Relaxed structures: amorphous Ni63W20B17

A learned potential made each cell by melting and quenching, and DFT then relaxed it at 0 K.

A cell of the glass, with its volume free (B16Ni62W20), relaxed in r2SCAN:
98
Lattice="10.2086 0 0 0 10.2086 0 0 0 10.2086" pbc="T T T"
Ni 5.633 4.6 0.017
Ni 9.39 2.753 0.331
W 1.019 0.086 0.401
Ni 1.729 5.189 0.545
Ni 3.476 3.568 0.58
Ni 9.401 6.813 0.612
Ni 7.52 8.586 0.708
B 5.097 6.464 0.891
B 0.849 8.087 0.851
Ni 4.61 8.747 0.914
W 3.515 0.952 1.098
B 7.901 1.812 1.36
Ni 1.386 2.591 1.385
Ni 9.883 4.744 1.548
Ni 6.935 6.429 1.499
W 5.577 2.386 1.593
Ni 3.321 6.697 1.627
W 7.616 4.077 2.005
Ni 9.719 1.064 2.14
B 2.989 4.799 2.097
Ni 1.073 6.691 2.245
W 9.454 8.808 2.188
Ni 7.311 0.232 2.322
Ni 5.054 4.948 2.431
B 1.661 0.925 2.548
W 2.464 8.931 2.455
B 9.807 3.094 2.571
Ni 4.953 0.031 2.917
Ni 1.381 4.37 3.125
Ni 9.043 6.437 3.14
W 5.102 7.653 3.051
W 3.474 2.894 3.25
Ni 7.403 8.185 3.396
Ni 8.217 2.191 3.619
B 0.816 8.04 3.694
B 6.35 1.17 3.886
Ni 0.833 2.214 3.897
Ni 6.092 3.239 3.918
Ni 3.229 5.821 3.918
Ni 0.576 10.025 3.961
W 6.874 5.724 4.113
Ni 2.86 0.585 4.166
Ni 9.405 4.225 4.231
B 3.978 9.062 4.38
Ni 8.292 0.008 4.615
W 0.829 6.08 4.731
Ni 9.511 8.16 4.903
Ni 2.24 8.231 5.083
Ni 5.85 9.761 5.105
Ni 4.621 1.803 5.212
Ni 4.698 7.222 5.448
W 4.749 4.497 5.497
Ni 2.266 3.309 5.598
Ni 6.986 1.778 5.743
Ni 7.226 7.939 5.796
Ni 7.672 4.04 5.889
Ni 8.791 6.122 5.889
W 9.523 2.199 6.008
W 1.368 0.639 6.104
B 6.415 5.828 6.256
Ni 2.688 5.861 6.319
Ni 3.698 9.734 6.319
B 7.489 10.027 6.463
W 0.394 4.596 6.806
Ni 0.692 7.508 6.923
Ni 9.475 9.735 6.858
B 4.829 2.799 6.972
B 8.84 7.8 7.056
Ni 3.251 1.645 7.259
B 1.333 2.575 7.362
Ni 5.491 8.494 7.368
W 5.644 0.737 7.54
Ni 4.926 5.993 7.592
W 3.198 7.74 7.735
Ni 7.234 6.68 7.832
Ni 7.999 1.302 7.926
W 6.423 3.966 7.899
W 3.225 4.109 8.059
Ni 1.634 9.583 8.121
Ni 8.883 3.545 8.202
Ni 9.405 6.16 8.348
Ni 7.579 9.094 8.383
Ni 0.106 1.309 8.481
Ni 1.558 6.027 8.614
Ni 3.89 9.943 8.964
Ni 4.781 2.373 9.185
Ni 1.031 3.534 9.172
W 9.862 8.563 9.168
Ni 2.375 1.7 9.317
Ni 5.791 7.467 9.539
Ni 3.745 6.048 9.636
B 9.971 4.864 9.75
B 7.756 7.057 9.717
Ni 7.134 2.598 9.814
Ni 7.949 5.037 9.866
Ni 2.459 8.152 10.024
W 6.124 0.229 10.14
Ni 8.664 0.417 10.196

A cell of the glass, with its volume free (B18Ni64W20), relaxed in r2SCAN:
102
Lattice="10.3035 0 0 0 10.3035 0 0 0 10.3035" pbc="T T T"
Ni 8.39 1.293 0.061
Ni 6.28 2.468 0.242
B 7.338 5.838 0.347
B 1.674 2.386 0.417
Ni 3.304 4.475 0.391
W 4.186 9.332 0.401
Ni 3.717 1.981 0.53
Ni 5.909 7.334 0.506
Ni 0.616 4.264 0.598
B 1.898 8.262 0.642
Ni 5.688 4.756 0.709
Ni 8.324 7.584 0.773
B 9.904 0.171 0.885
W 8.275 3.888 1.22
Ni 10.236 2.075 1.421
Ni 1.863 6.252 1.358
W 1.918 0.24 1.461
Ni 0.059 8.61 1.476
W 5.822 0.556 1.694
Ni 8.096 9.706 1.661
Ni 4.262 6.324 1.868
Ni 9.766 6.114 1.973
Ni 2.107 3.16 2.202
Ni 2.991 8.225 2.192
Ni 5.279 3.082 2.304
B 3.835 4.392 2.402
Ni 7.915 1.747 2.529
B 0.923 4.852 2.504
W 6.958 6.15 2.586
Ni 5.575 8.437 2.63
B 4.018 9.793 2.817
Ni 3.629 1.41 2.975
W 9.925 0.205 3.296
B 8.718 5.029 3.253
Ni 1.043 7.55 3.288
B 1.52 1.551 3.381
Ni 2.515 5.355 3.537
W 8.684 7.928 3.53
W 9.903 3.197 3.594
Ni 7.088 3.73 3.68
Ni 7.234 10.082 3.835
Ni 4.871 5.408 3.923
Ni 2.186 9.787 3.914
W 5.78 1.701 4.33
Ni 0.174 5.655 4.355
W 3.487 7.486 4.408
Ni 4.108 3.36 4.49
Ni 1.85 3.211 4.595
Ni 6.143 7.222 4.767
Ni 4.909 9.465 4.809
B 6.391 5.112 5.03
W 8.382 1.926 5.214
Ni 8.404 4.911 5.233
B 7.241 8.776 5.298
Ni 3.366 1.154 5.359
W 0.645 8.175 5.498
W 0.868 1.03 5.573
Ni 9.029 9.733 5.614
Ni 2.11 5.657 5.939
Ni 8.425 7.302 5.983
Ni 6.643 0.251 6.162
Ni 2.74 9.277 6.248
Ni 6.681 3.507 6.281
W 0.186 3.694 6.353
Ni 4.558 4.605 6.449
B 0.104 6.138 6.377
B 4.542 0.012 6.601
Ni 2.724 3.118 6.787
W 4.166 6.974 6.84
Ni 5.008 1.925 6.877
Ni 6.55 5.896 6.856
Ni 6.171 8.332 6.977
B 8.479 3.257 7.191
Ni 9.415 1.305 7.461
Ni 8.827 5.349 7.49
Ni 0.534 9.742 7.474
Ni 1.902 7.484 7.632
B 0.931 2.083 7.701
Ni 9.827 7.586 7.844
Ni 8.13 9.544 7.794
W 2.775 0.965 8.01
B 6.06 9.996 8.018
Ni 3.04 5.226 8.219
Ni 0.709 5.374 8.205
Ni 4.095 9.106 8.157
W 7.147 1.725 8.28
W 4.582 3.351 8.812
W 7.567 7.25 8.773
W 7.156 4.298 8.873
Ni 5.238 5.883 8.889
Ni 9.524 3.219 9.023
Ni 1.847 3.286 9.03
B 5.352 7.943 9.011
Ni 5.002 0.836 9.213
Ni 1.881 9.297 9.326
Ni 0.61 1.105 9.538
Ni 9.48 9.271 9.646
B 1.848 5.531 9.8
Ni 3.321 7.149 9.758
Ni 9.187 5.608 9.862
Ni 0.641 7.194 9.867
Ni 6.778 9.508 9.881

A cell of the glass, with its volume free (B16Ni62W20), relaxed in r2SCAN:
98
Lattice="10.2296 0 0 0 10.2296 0 0 0 10.2296" pbc="T T T"
B 7.767 2.779 0.232
Ni 0.522 2.982 0.191
Ni 8.783 4.699 0.297
W 4.188 7.866 0.311
Ni 4.734 2.816 0.498
Ni 2.526 9.927 0.606
W 4.328 5.276 0.652
Ni 8.85 1.063 0.81
Ni 0.94 5.424 0.804
Ni 9.852 9.04 0.826
Ni 6.581 4.221 1.116
Ni 6.545 1.439 1.324
B 10.197 7.035 1.29
Ni 8.294 7.21 1.353
Ni 1.864 7.735 1.352
Ni 2.703 3.681 1.722
Ni 0.912 1.187 1.825
Ni 6.083 6.57 1.878
W 3.457 1.342 2.083
Ni 5.001 9.532 2.066
Ni 8.319 2.976 2.185
Ni 7.398 9.428 2.262
Ni 0.417 3.561 2.449
Ni 9.503 5.616 2.793
Ni 3.971 7.479 2.77
B 3.086 9.355 2.767
B 7.921 1.193 2.987
W 5.315 3.057 3.007
B 6.088 8.114 3.024
W 1.966 5.788 3.094
Ni 0.126 7.902 3.128
Ni 9.443 10.116 3.054
Ni 7.163 4.928 3.232
Ni 4.392 5.212 3.154
B 2.131 8.074 3.442
Ni 6.008 0.87 3.58
B 9.012 3.906 3.792
Ni 7.972 7.413 3.764
Ni 1.842 2.241 3.86
W 1.337 10.08 4.184
Ni 3.708 0.734 4.318
Ni 9.71 2.012 4.271
Ni 5.791 6.664 4.441
Ni 7.449 2.805 4.466
B 10.042 6.518 4.545
Ni 3.422 3.67 4.683
Ni 6.24 9.001 4.702
W 0.78 4.372 4.807
Ni 3.597 8.633 4.836
Ni 7.905 0.393 4.899
Ni 5.732 4.429 5.098
Ni 1.447 7.545 5.243
W 8.16 5.381 5.4
Ni 5.257 2.143 5.517
W 3.464 6.045 5.511
W 9.29 8.589 5.579
B 0.825 1.784 5.774
B 7.109 7.508 5.85
Ni 2.813 1.852 6.253
Ni 4.778 10.187 6.308
Ni 5.148 7.721 6.421
Ni 9.565 3.419 6.505
B 6.587 1.015 6.578
Ni 0.027 6.003 6.552
Ni 7.145 2.989 6.837
W 1.022 9.861 6.804
W 9.064 1.039 6.904
Ni 2.037 4.447 6.904
Ni 4.435 4.051 6.963
Ni 7.177 9.356 6.997
Ni 6.312 5.758 7.084
Ni 2.93 8.222 7.137
Ni 8.365 7.185 7.453
B 0.182 7.817 7.598
Ni 1.046 2.277 7.852
B 6.534 7.65 7.91
B 2.905 2.989 7.981
Ni 8.353 4.918 7.97
W 4.845 1.777 8.077
Ni 1.65 6.436 8.128
Ni 2.868 0.239 8.324
W 4.12 6.169 8.368
W 4.91 9.026 8.473
Ni 0.231 4.601 8.643
Ni 9.164 9.244 8.582
W 7.164 1.05 8.933
Ni 9.001 2.723 8.861
W 6.345 3.89 8.941
B 4.146 3.768 8.995
Ni 1.435 8.512 9.181
Ni 2.381 4.433 9.445
Ni 9.653 6.88 9.51
W 0.523 0.615 9.551
W 6.884 6.368 9.683
Ni 2.661 2.014 9.879
B 2.401 6.494 9.973
W 7.061 8.946 10.078
Ni 4.791 0.463 10.223

A cell of the glass, with its volume free (B18Ni64W20), relaxed in r2SCAN:
102
Lattice="10.3063 0 0 0 10.3063 0 0 0 10.3063" pbc="T T T"
W 3.325 0.91 0.083
B 6.695 3.65 0.347
Ni 8.175 2.139 0.441
Ni 4.26 8.901 0.435
Ni 7.773 7.749 0.457
Ni 6.883 9.906 0.451
W 9.424 10.043 0.455
Ni 5.798 1.81 0.635
W 1.89 6.879 0.569
Ni 1.172 2.633 0.681
Ni 4.699 3.874 0.686
Ni 4.368 6.44 0.746
W 9.686 4.22 1.338
Ni 2.218 4.586 1.281
W 6.744 5.667 1.345
B 2.48 9.1 1.286
Ni 1.298 0.392 1.459
Ni 9.511 6.625 1.459
B 5.281 0.169 1.598
Ni 0.65 8.453 1.945
Ni 3.154 2.424 2.078
W 5.892 8.271 2.227
Ni 9.717 1.897 2.257
Ni 8.44 8.875 2.449
B 3.051 5.832 2.548
W 7.438 0.768 2.575
W 7.32 3.358 2.605
Ni 3.615 10.172 2.564
B 4.73 6.385 2.725
B 7.831 7.098 2.787
Ni 2.97 7.832 2.839
Ni 4.465 4.418 2.996
Ni 1.083 6.122 2.953
Ni 5.149 1.887 3.069
Ni 10.154 10.166 3.316
W 1.332 3.613 3.439
Ni 8.874 5.479 3.421
B 9.423 3.581 3.548
Ni 1.759 1.195 3.576
B 1.387 8.951 3.786
W 6.459 5.69 4.018
Ni 5.536 10.036 4.129
B 3.777 1.001 4.253
B 5.815 3.43 4.339
W 9.662 7.699 4.296
Ni 4.79 7.634 4.404
Ni 7.104 8.092 4.614
Ni 2.866 5.301 4.724
Ni 8.307 10.105 4.704
Ni 6.837 1.741 4.851
W 9.781 1.865 4.856
Ni 3.69 2.904 4.86
Ni 8.087 3.895 5.125
W 3.123 9.315 5.148
B 4.749 4.634 5.191
Ni 0.245 5.35 5.163
Ni 1.666 7.35 5.155
Ni 0.459 9.657 5.628
Ni 2.19 1.164 5.764
B 5.369 9.021 5.803
Ni 8.278 6.193 5.882
Ni 1.558 3.494 5.996
Ni 4.599 0.98 6.294
Ni 5.949 3.348 6.437
Ni 5.947 5.682 6.477
Ni 3.897 6.973 6.492
Ni 8.64 8.543 6.482
B 8.958 0.232 6.633
Ni 6.872 10.202 6.679
Ni 8.152 2.213 6.825
B 3.119 2.424 6.984
Ni 3.839 4.358 6.981
Ni 6.357 7.847 7.046
W 9.666 4.269 7.217
W 1.921 5.723 7.216
Ni 10.246 7.051 7.185
W 0.362 1.596 7.272
B 6.234 1.636 7.258
Ni 1.992 8.615 7.281
B 7.399 4.451 7.414
Ni 4.378 9.066 7.536
Ni 2.817 0.618 8.024
Ni 10.167 9.526 8.074
W 8.043 6.551 8.391
Ni 1.884 3.191 8.503
Ni 8.464 0.894 8.723
Ni 4.296 2.646 8.684
B 1.306 7.405 8.727
Ni 7.795 8.993 8.745
Ni 6.732 2.771 8.789
W 5.496 0.305 8.923
Ni 3.421 7.325 8.881
W 5.673 5.184 9.018
Ni 9.84 2.874 9.294
Ni 3.163 5.006 9.376
W 0.429 5.308 9.386
Ni 5.858 7.614 9.43
Ni 0.837 0.957 9.489
Ni 8.18 4.487 9.6
Ni 9.919 7.821 9.725
Ni 1.778 9.161 9.73
B 2.976 3.195 10.286

A cell of the glass, with its volume free (B16Ni62W20), relaxed in r2SCAN:
98
Lattice="10.2075 0 0 0 10.2075 0 0 0 10.2075" pbc="T T T"
B 8.12 1.765 0.018
B 0.697 9.113 0.04
Ni 10.1 2.53 0.135
Ni 2.29 2.767 0.164
W 6.814 8.351 0.245
Ni 0.78 7.112 0.252
W 5.642 5.763 0.434
Ni 4.846 3.153 0.632
Ni 3.154 6.645 0.706
W 8.604 6.412 0.938
Ni 1.211 0.495 1.146
Ni 6.484 0.594 1.074
W 3.766 0.755 1.229
Ni 4.653 8.43 1.251
B 3.889 4.784 1.51
W 1.628 4.878 1.474
Ni 9.017 1.061 1.675
Ni 7.375 2.815 1.674
Ni 9.524 4.219 1.695
B 7.301 4.755 1.695
W 9.46 8.883 1.73
B 3.282 3.033 1.922
W 1.977 8.393 2.305
Ni 1.35 2.511 2.416
Ni 6.614 6.584 2.457
Ni 6.658 8.948 2.618
Ni 5.436 1.935 2.75
Ni 5.608 4.34 2.665
Ni 0.168 6.518 2.696
B 2.269 0.348 2.962
W 4.153 6.716 3.05
Ni 9.303 2.697 3.414
Ni 0.295 0.458 3.546
Ni 3.212 4.339 3.483
Ni 8.179 5.088 3.537
W 4.448 9.625 3.46
W 7.573 0.882 3.572
Ni 3.321 1.865 3.726
W 8.392 7.71 3.813
Ni 0.776 4.423 3.933
Ni 2.017 6.54 4.203
Ni 0.446 8.355 4.31
B 4.964 3.179 4.36
Ni 7.111 3.097 4.555
Ni 6.114 7.263 4.564
Ni 1.367 2.26 4.892
B 9.181 3.969 4.932
Ni 5.304 5.068 4.908
Ni 2.469 9.79 4.864
Ni 5.323 1.346 5.045
Ni 6.475 9.445 5.103
Ni 8.896 9.754 5.136
B 3.369 5.462 5.188
B 7.415 5.931 5.239
Ni 9.735 6.042 5.157
Ni 9.343 1.945 5.61
Ni 3.447 3.497 5.717
W 4.008 7.648 5.721
B 4.478 9.864 5.803
Ni 1.597 7.841 6.286
Ni 0.724 0.114 6.375
Ni 1.788 5.496 6.389
Ni 8.12 7.552 6.376
B 9.938 8.442 6.449
Ni 2.892 1.329 6.54
Ni 0.238 3.893 6.489
W 7.342 1.281 6.558
Ni 5.71 3.216 6.561
Ni 6.081 6.32 6.764
B 0.876 2.045 6.85
W 8.256 4.836 7.057
Ni 3.947 5.393 7.177
Ni 5.155 0.825 7.373
Ni 10.109 6.624 7.49
W 6.256 8.753 7.497
Ni 8.783 9.71 7.46
W 3.196 9.303 7.582
B 4.152 3.471 7.846
B 7.244 3.133 7.892
Ni 2.17 3.28 7.872
Ni 9.273 2.234 8.055
Ni 0.819 8.818 8.289
Ni 5.764 4.516 8.545
Ni 2.188 6.747 8.458
W 1.488 0.966 8.831
Ni 7.204 6.547 8.761
W 4.544 7.287 8.843
Ni 3.83 1.806 8.926
B 9.085 6.048 8.999
Ni 7.272 0.123 9.084
W 0.626 4.682 9.189
Ni 6.309 2.154 9.253
Ni 8.984 8.144 9.316
Ni 3.429 4.732 9.47
Ni 4.888 9.875 9.477
Ni 9.505 0.28 9.676
W 8.068 4.132 9.747
Ni 2.675 8.972 10.043

A cell of the glass, with its volume free (B18Ni64W20), relaxed in r2SCAN:
102
Lattice="10.3118 0 0 0 10.3118 0 0 0 10.3118" pbc="T T T"
Ni 6.938 0.825 0.098
B 6.214 7.053 0.398
W 4.556 8.643 0.39
Ni 10.186 3.485 0.506
Ni 2.619 6.989 0.486
Ni 9.537 9.009 0.472
Ni 6.823 5.059 0.594
B 2.011 3.414 0.837
W 5.684 2.736 1.123
B 0.737 10.251 1.073
B 8.688 4.622 1.33
Ni 2.705 0.017 1.359
Ni 8.279 2.402 1.47
Ni 3.378 4.945 1.474
Ni 0.011 6.03 1.59
Ni 1.128 8.32 1.628
W 7.07 8.922 1.595
Ni 0.923 1.815 1.724
Ni 5.046 0.158 2.05
B 6.94 0.997 2.101
W 3.395 2.27 2.346
B 1.92 6.434 2.294
W 5.28 6.443 2.289
Ni 7.829 6.47 2.259
W 9.181 0.363 2.366
Ni 1.55 3.998 2.653
Ni 7.266 4.08 2.745
W 3.473 8.279 2.848
Ni 9.638 3.856 2.944
Ni 9.277 8.254 2.895
Ni 4.944 4.153 3.096
B 3.322 0.184 3.316
Ni 1.257 10.121 3.252
B 6.906 0.081 3.579
Ni 5.757 1.849 3.611
B 0.883 5.558 3.582
Ni 2.995 5.827 3.845
Ni 8.282 2.031 4.017
Ni 0.46 1.877 4.119
Ni 9.347 5.987 4.1
W 1.041 7.773 4.164
W 7.144 8.252 4.224
B 4.138 2.872 4.408
Ni 6.847 5.696 4.36
B 8.437 4.154 4.502
Ni 4.909 9.926 4.455
Ni 5.016 7.134 4.647
B 2.654 9.499 4.715
Ni 8.892 10.013 4.7
Ni 2.364 3.581 4.904
Ni 2.928 1.219 5.07
Ni 6.682 3.462 5.059
Ni 4.634 4.699 5.334
Ni 10.156 3.773 5.505
Ni 1.173 5.717 5.634
Ni 0.781 9.963 5.621
Ni 9.278 7.814 5.666
W 6.849 0.851 5.798
W 3.019 7.468 5.84
B 1.169 2.235 5.926
Ni 4.908 2.337 6.131
Ni 9.379 1.536 6.219
B 2.973 5.019 6.26
B 6.341 5.007 6.347
Ni 8.491 5.259 6.257
B 4.598 0.378 6.363
Ni 6.925 7.012 6.366
Ni 5.164 8.738 6.48
Ni 7.615 9.205 6.855
Ni 2.825 9.734 6.866
Ni 4.812 6.343 7.136
Ni 7.463 3.208 7.182
Ni 1.032 7.818 7.182
Ni 1.931 3.554 7.366
Ni 1.035 1.218 7.602
Ni 4.392 4.097 7.743
Ni 0.117 5.455 7.686
W 9.832 9.632 7.765
Ni 2.509 5.859 7.922
W 3.455 1.605 8.001
Ni 8.837 7.251 7.984
Ni 5.771 0.044 8.144
Ni 7.956 1.117 8.131
W 9.855 3.181 8.137
W 7.073 5.376 8.427
Ni 3.333 7.9 8.5
W 6.116 7.906 8.614
Ni 5.757 2.311 8.704
B 3.934 9.761 8.676
Ni 7.901 9.346 9.257
W 1.678 9.661 9.393
B 5.675 4.033 9.535
W 0.529 7.182 9.524
Ni 7.822 3.167 9.606
Ni 1.64 2.182 9.664
Ni 9.234 5.233 9.72
W 4.504 5.889 9.707
Ni 1.571 4.831 9.81
W 9.666 1.123 9.951
Ni 3.728 3.339 9.967
Ni 4.289 0.894 10.141
Ni 8.141 7.183 10.275
